Relaxed structures: Pnma Co2Si(100) on R-3m B(01-12)

2 cells of Co2Si(100) on 2 of B(01-12), with [001] along [20-2-1]; the film is strained by +1.0% and −4.4% in the plane and +1.8% along its normal. The learned potential PET-MAD placed the film on the substrate, for up to three pairs of terminations. DFT then relaxed up to 6 Å on each side of the interface, with the rest of the substrate held and the rest of the film rigid, and the same atoms of each slab alone.

The interface (120 B, 40 Co and 20 Si atoms), relaxed in r2SCAN+rVV10:
180
Lattice="4.896 5.0373 0 -4.896 5.0373 0 0 0 43.2" pbc="T T F"
B -2.446 7.467 7.246
B 2.45 7.467 7.246
B -3.257 3.79 7.597
B -1.638 3.792 7.593
B 1.639 3.79 7.597
B 3.258 3.792 7.593
B -0.882 2.328 8.138
B 0.881 2.325 8.142
B -0.882 7.366 8.138
B 0.881 7.363 8.142
B -2.448 6.414 8.585
B 2.448 6.414 8.585
B -2.447 4.796 8.698
B 2.449 4.796 8.698
B -0.985 3.833 9.186
B 0.984 3.832 9.188
B -0.985 8.871 9.186
B 0.984 8.869 9.188
B -1.583 2.269 9.813
B 1.583 2.267 9.814
B -1.583 7.306 9.813
B 1.583 7.304 9.814
B -2.449 3.777 10.196
B 2.447 3.778 10.196
B -0.001 4.814 10.576
B -0.001 9.851 10.576
B -0.872 1.284 10.962
B 0.874 1.282 10.964
B -0.872 6.321 10.962
B 0.874 6.319 10.964
B -3.453 4.736 11.61
B -1.443 4.736 11.61
B 1.443 4.736 11.61
B 3.453 4.736 11.61
B 0 3.766 12.059
B 0 8.804 12.059
B 0 2.107 12.199
B 0 7.144 12.199
B -3.453 6.175 12.647
B -1.443 6.175 12.647
B 1.443 6.175 12.647
B 3.453 6.175 12.647
B -4.025 4.613 13.307
B -0.871 4.613 13.307
B 0.871 4.613 13.307
B 4.025 4.613 13.307
B 0 1.101 13.679
B 0 6.139 13.679
B -2.448 7.152 14.088
B 2.448 7.152 14.088
B -3.319 3.64 14.459
B -1.577 3.64 14.459
B 1.577 3.64 14.459
B 3.319 3.64 14.459
B -1.005 2.078 15.119
B 1.005 2.078 15.119
B -1.005 7.115 15.119
B 1.005 7.115 15.119
B -2.448 6.146 15.568
B 2.448 6.146 15.568
B -2.448 4.487 15.708
B 2.448 4.487 15.708
B -1.005 3.517 16.157
B 1.005 3.517 16.157
B -1.005 8.554 16.157
B 1.005 8.554 16.157
B -1.577 1.955 16.817
B 1.577 1.955 16.817
B -1.577 6.992 16.817
B 1.577 6.992 16.817
B -2.448 3.481 17.188
B 2.448 3.481 17.188
B 0 4.494 17.598
B 0 9.531 17.598
B -0.871 0.982 17.969
B 0.871 0.982 17.969
B -0.871 6.019 17.969
B 0.871 6.019 17.969
B -3.453 4.457 18.629
B -1.443 4.457 18.629
B 1.443 4.457 18.629
B 3.453 4.457 18.629
B 0 3.488 19.078
B 0 8.525 19.078
B 0 1.828 19.218
B 0 6.866 19.218
B -3.46 5.895 19.668
B -1.44 5.898 19.679
B 1.452 5.904 19.679
B 3.449 5.898 19.66
B -0.873 4.315 20.311
B 0.868 4.313 20.297
B 4.022 4.348 20.334
B -4.029 4.347 20.361
B -0.008 0.832 20.709
B 0.013 5.844 20.68
B -2.324 6.853 21.084
B 2.309 6.885 21.138
B -1.575 3.312 21.437
B 1.582 3.278 21.375
B 3.285 3.414 21.5
B -3.305 3.432 21.575
B -1.108 1.655 22.008
B 1.128 1.662 22.011
B -0.928 6.97 22.19
B 0.918 6.945 22.256
B 2.266 5.88 22.612
B 2.176 4.235 22.676
B -2.224 5.889 22.658
B -2.184 4.199 22.814
B -0.82 3.082 23.007
B 0.836 3.122 22.975
B -1.285 8.574 23.242
B 1.256 8.434 23.324
B -1.384 1.497 23.706
B 1.494 1.608 23.733
B -1.622 6.971 23.962
Co 0.079 9.944 24.143
B 2.073 3.311 24.168
B -2.005 3.197 24.294
B -0.126 7.939 24.279
Co 1.556 6.7 24.372
Co 0.064 2.484 24.904
Co -2.507 5.148 24.878
Si 3.348 5.771 25.692
Co -0.591 6.757 25.738
Co 1.661 4.31 25.827
Si -0.46 4.585 25.92
Si 0.886 8.595 25.923
Co -1.933 2.956 26.332
Si -2.686 7.281 26.282
Co 0.567 0.641 26.525
Co 1.349 6.378 27.044
Co -1.111 8.907 27.073
Co -2.023 5.399 27.41
Co 0.334 2.939 27.453
Co 3.592 6.206 28.036
Co 1.149 8.764 28.132
Si 1.97 4.549 28.227
Si -0.453 7.053 28.202
Si -1.669 3.29 28.689
Si 0.76 0.796 28.767
Co -2.534 7.461 28.838
Co -0.093 4.951 28.88
Co 1.612 6.7 29.442
Co 4.046 4.182 29.467
Co 0.096 2.611 29.903
Co -2.344 5.11 29.884
Co 1.794 4.343 30.509
Co -0.654 6.862 30.509
Si 3.395 6.012 30.658
Si 0.947 8.53 30.658
Si -0.276 4.749 31.137
Si -2.724 7.268 31.137
Co -1.88 3.089 31.296
Co -4.328 5.608 31.296
Co 1.346 6.398 31.892
Co -1.102 8.917 31.892
Co 0.384 2.92 32.309
Co -2.064 5.439 32.309
Co 3.61 6.238 32.948
Co 1.162 8.756 32.948
Si 2.005 4.567 33.024
Si -0.443 7.086 33.024
Si -1.687 3.291 33.61
Si -4.135 5.81 33.61
Co 2.383 2.452 33.666
Co -0.065 4.971 33.666
Co 4.038 4.159 34.339
Co 1.59 6.677 34.339
Co 0.157 2.666 34.746
Co -2.291 5.185 34.746
Co 1.799 4.342 35.278
Co -0.649 6.861 35.278
Si 3.426 6.039 35.383
Si 0.978 8.558 35.383
Si -0.321 4.698 35.912
Si -2.769 7.216 35.912
Co -1.869 3.094 36.04
Co -4.317 5.612 36.04

The strained slab of Pnma Co2Si(100) alone (40 Co and 20 Si atoms), relaxed in r2SCAN+rVV10:
60
Lattice="4.896 5.0373 0 -4.896 5.0373 0 0 0 25.6" pbc="T T F"
Co 3.805 3.924 7.193
Co 1.353 6.441 7.194
Co 0.018 2.572 7.442
Co -2.417 5.078 7.442
Si 3.381 5.999 8.039
Si 0.936 8.516 8.039
Si 2.073 2.147 8.162
Si -0.369 4.672 8.188
Co 1.776 4.339 8.319
Co -0.676 6.862 8.32
Co -1.922 3.047 8.814
Co -4.369 5.567 8.805
Co 1.334 6.383 9.482
Co -1.112 8.904 9.482
Co 0.391 2.909 9.797
Co -2.061 5.432 9.798
Co 3.591 6.214 10.439
Co 1.143 8.733 10.44
Si 1.983 4.541 10.648
Si -0.466 7.061 10.648
Si -1.665 3.307 11.056
Si -4.113 5.826 11.052
Co -0.09 4.941 11.267
Co -2.538 7.46 11.27
Co 4.063 4.188 11.855
Co 1.615 6.706 11.855
Co 0.082 2.576 12.271
Co -2.366 5.095 12.271
Co 1.786 4.329 12.908
Co -0.662 6.848 12.908
Si 3.387 5.998 13.056
Si 0.939 8.516 13.056
Si -0.284 4.735 13.536
Si -2.732 7.254 13.536
Co -1.888 3.075 13.695
Co -4.336 5.594 13.695
Co 1.338 6.384 14.291
Co -1.11 8.902 14.291
Co 0.377 2.906 14.708
Co -2.071 5.424 14.708
Co 3.603 6.223 15.347
Co 1.155 8.742 15.347
Si 1.997 4.553 15.423
Si -0.451 7.072 15.423
Si -1.695 3.277 16.009
Si -4.143 5.796 16.009
Co -0.072 4.956 16.065
Co -2.52 7.475 16.065
Co 1.583 6.663 16.738
Co -0.865 9.182 16.738
Co 0.149 2.652 17.145
Co -2.299 5.17 17.145
Co 1.791 4.328 17.677
Co -0.657 6.847 17.677
Si 3.418 6.025 17.782
Si 0.97 8.543 17.782
Si -0.329 4.683 18.311
Si -2.777 7.202 18.311
Co -1.877 3.079 18.439
Co -4.325 5.598 18.439

The interface (120 B, 40 Co and 20 Si atoms), relaxed in r2SCAN+rVV10:
180
Lattice="4.896 5.0373 0 -4.896 5.0373 0 0 0 43.2" pbc="T T F"
B -2.446 7.467 7.025
B 2.45 7.467 7.025
B -3.257 3.79 7.376
B -1.638 3.792 7.372
B 1.639 3.79 7.376
B 3.258 3.792 7.372
B -0.882 2.328 7.917
B 0.881 2.325 7.92
B -0.882 7.366 7.917
B 0.881 7.363 7.92
B -2.448 6.414 8.364
B 2.448 6.414 8.364
B -2.447 4.796 8.476
B 2.449 4.796 8.476
B -0.985 3.833 8.964
B 0.984 3.832 8.967
B -0.985 8.871 8.964
B 0.984 8.869 8.967
B -1.583 2.269 9.592
B 1.583 2.267 9.593
B -1.583 7.306 9.592
B 1.583 7.304 9.593
B -2.449 3.777 9.975
B 2.447 3.778 9.975
B -0.001 4.814 10.354
B -0.001 9.851 10.354
B -0.872 1.284 10.741
B 0.874 1.282 10.743
B -0.872 6.321 10.741
B 0.874 6.319 10.743
B -3.453 4.736 11.388
B -1.443 4.736 11.388
B 1.443 4.736 11.388
B 3.453 4.736 11.388
B 0 3.766 11.837
B 0 8.804 11.837
B 0 2.107 11.977
B 0 7.144 11.977
B -3.453 6.175 12.426
B -1.443 6.175 12.426
B 1.443 6.175 12.426
B 3.453 6.175 12.426
B -4.025 4.613 13.086
B -0.871 4.613 13.086
B 0.871 4.613 13.086
B 4.025 4.613 13.086
B 0 1.101 13.457
B 0 6.139 13.457
B -2.448 7.152 13.867
B 2.448 7.152 13.867
B -3.319 3.64 14.238
B -1.577 3.64 14.238
B 1.577 3.64 14.238
B 3.319 3.64 14.238
B -1.005 2.078 14.898
B 1.005 2.078 14.898
B -1.005 7.115 14.898
B 1.005 7.115 14.898
B -2.448 6.146 15.347
B 2.448 6.146 15.347
B -2.448 4.487 15.487
B 2.448 4.487 15.487
B -1.005 3.517 15.935
B 1.005 3.517 15.935
B -1.005 8.554 15.935
B 1.005 8.554 15.935
B -1.577 1.955 16.595
B 1.577 1.955 16.595
B -1.577 6.992 16.595
B 1.577 6.992 16.595
B -2.448 3.481 16.967
B 2.448 3.481 16.967
B 0 4.494 17.376
B 0 9.531 17.376
B -0.871 0.982 17.747
B 0.871 0.982 17.747
B -0.871 6.019 17.747
B 0.871 6.019 17.747
B -3.453 4.457 18.407
B -1.443 4.457 18.407
B 1.443 4.457 18.407
B 3.453 4.457 18.407
B 0 3.488 18.856
B 0 8.525 18.856
B 0 1.828 18.996
B 0 6.866 18.996
B -1.44 5.892 19.449
B 1.443 5.891 19.444
B -3.454 5.899 19.451
B 3.453 5.9 19.452
B -4.021 4.335 20.088
B -0.865 4.331 20.114
B 0.872 4.33 20.107
B 4.022 4.333 20.097
B -0.003 0.817 20.478
B 0.003 5.862 20.466
B -2.471 6.859 20.882
B 2.489 6.867 20.898
B -1.602 8.393 21.23
B 1.59 8.414 21.233
B -1.566 3.385 21.304
B 1.57 3.359 21.272
B -1.019 6.808 21.848
B 1.007 6.808 21.82
B 0.988 1.812 21.944
B -0.996 1.78 21.978
B -2.443 5.88 22.409
B 2.441 5.868 22.395
B -2.483 4.236 22.52
B 2.443 4.223 22.525
B 0.867 8.319 22.817
B -0.896 3.274 22.933
B -0.916 8.305 22.853
B 0.938 3.279 22.961
B 1.451 6.795 23.495
B 1.64 1.808 23.62
B -1.472 6.787 23.596
B -1.705 1.81 23.681
B -2.674 3.25 23.996
B 2.574 3.255 23.974
Co -2.53 5.219 24.609
Co 0.043 7.807 24.682
Co -0.866 3.283 25.003
Co 1.831 6.145 25.312
Si -0.394 5.621 25.423
Si 0.726 1.729 25.506
Si 3.301 4.489 25.558
Co -2.037 7.362 25.994
Si -2.78 3.162 26.182
Co -4.404 4.697 26.276
Co 1.074 4.034 26.601
Co -1.175 1.463 26.782
Co -1.955 5.02 27.079
Co 0.252 7.275 27.084
Co 1.097 1.619 27.766
Co 3.483 4.117 27.775
Si 1.894 5.769 27.901
Si -0.514 3.276 27.974
Si -1.739 7.05 28.382
Co -2.631 2.901 28.517
Si -4.236 4.557 28.481
Co -0.15 5.393 28.651
Co -0.925 1.131 29.166
Co 1.528 3.648 29.15
Co -2.434 5.253 29.59
Co 0.012 7.755 29.598
Co -0.748 3.484 30.225
Co 1.722 6.017 30.202
Si 0.855 1.835 30.371
Si 3.303 4.353 30.371
Si -2.816 3.093 30.857
Si -0.368 5.612 30.857
Co -4.417 4.762 31.006
Co -1.969 7.281 31.006
Co -1.192 1.448 31.596
Co 1.256 3.966 31.596
Co -2.161 4.932 32.027
Co 0.287 7.45 32.027
Co 1.067 1.614 32.666
Si -0.54 3.286 32.725
Co 3.515 4.133 32.666
Si 1.907 5.805 32.725
Si -4.207 4.533 33.311
Si -1.759 7.052 33.311
Co -2.602 2.872 33.386
Co -0.154 5.39 33.386
Co -0.927 1.148 34.009
Co 1.521 3.667 34.009
Co -2.382 5.181 34.484
Co 0.066 7.699 34.484
Co -0.745 3.495 34.984
Co 1.703 6.014 34.984
Si 0.844 1.856 35.291
Si 3.292 4.375 35.291
Si -2.835 3.105 35.715
Co -4.399 4.747 35.749
Si -0.387 5.624 35.715
Co -1.951 7.265 35.749
Co -1.227 1.474 36.272
Co 1.221 3.993 36.272

The strained slab of Pnma Co2Si(100) alone (40 Co and 20 Si atoms), relaxed in r2SCAN+rVV10:
60
Lattice="4.896 5.0373 0 -4.896 5.0373 0 0 0 25.6" pbc="T T F"
Co -2.493 5.241 7.109
Co -0.042 7.763 7.11
Si 0.819 1.82 7.648
Si 3.267 4.339 7.648
Co -0.76 3.467 7.656
Co 1.687 5.985 7.656
Si -2.855 3.089 8.099
Si -0.41 5.61 8.092
Co -4.423 4.714 8.445
Co -1.976 7.234 8.443
Co -1.167 1.364 8.889
Co 1.281 3.883 8.888
Co -2.166 4.896 9.39
Co 0.28 7.413 9.39
Co 1.045 1.589 9.996
Co 3.493 4.107 9.996
Si -0.56 3.251 10.077
Si 1.887 5.769 10.077
Si -4.239 4.521 10.693
Si -1.79 7.04 10.692
Co -2.635 2.859 10.755
Co -0.187 5.377 10.757
Co -0.952 1.119 11.339
Co 1.496 3.638 11.339
Co -2.448 5.211 11.823
Co 0 7.73 11.823
Co -0.755 3.462 12.384
Co 1.693 5.98 12.384
Si 0.835 1.809 12.564
Si 3.283 4.328 12.564
Si -2.836 3.068 13.05
Si -0.388 5.587 13.05
Co -4.437 4.737 13.2
Co -1.989 7.255 13.2
Co -1.212 1.423 13.79
Co 1.236 3.941 13.79
Co -2.181 4.906 14.22
Co 0.267 7.425 14.22
Co 1.047 1.589 14.86
Si -0.561 3.261 14.918
Co 3.495 4.107 14.86
Si 1.888 5.78 14.918
Si -4.227 4.508 15.504
Si -1.779 7.027 15.504
Co -2.622 2.846 15.579
Co -0.174 5.365 15.579
Co -0.947 1.123 16.203
Co 1.501 3.641 16.203
Co -2.402 5.155 16.678
Co 0.046 7.674 16.678
Co -0.765 3.47 17.177
Co 1.683 5.989 17.177
Si 0.824 1.831 17.484
Si 3.272 4.349 17.484
Si -2.855 3.08 17.908
Co -4.419 4.721 17.942
Si -0.407 5.599 17.908
Co -1.971 7.24 17.942
Co -1.247 1.449 18.465
Co 1.201 3.967 18.465
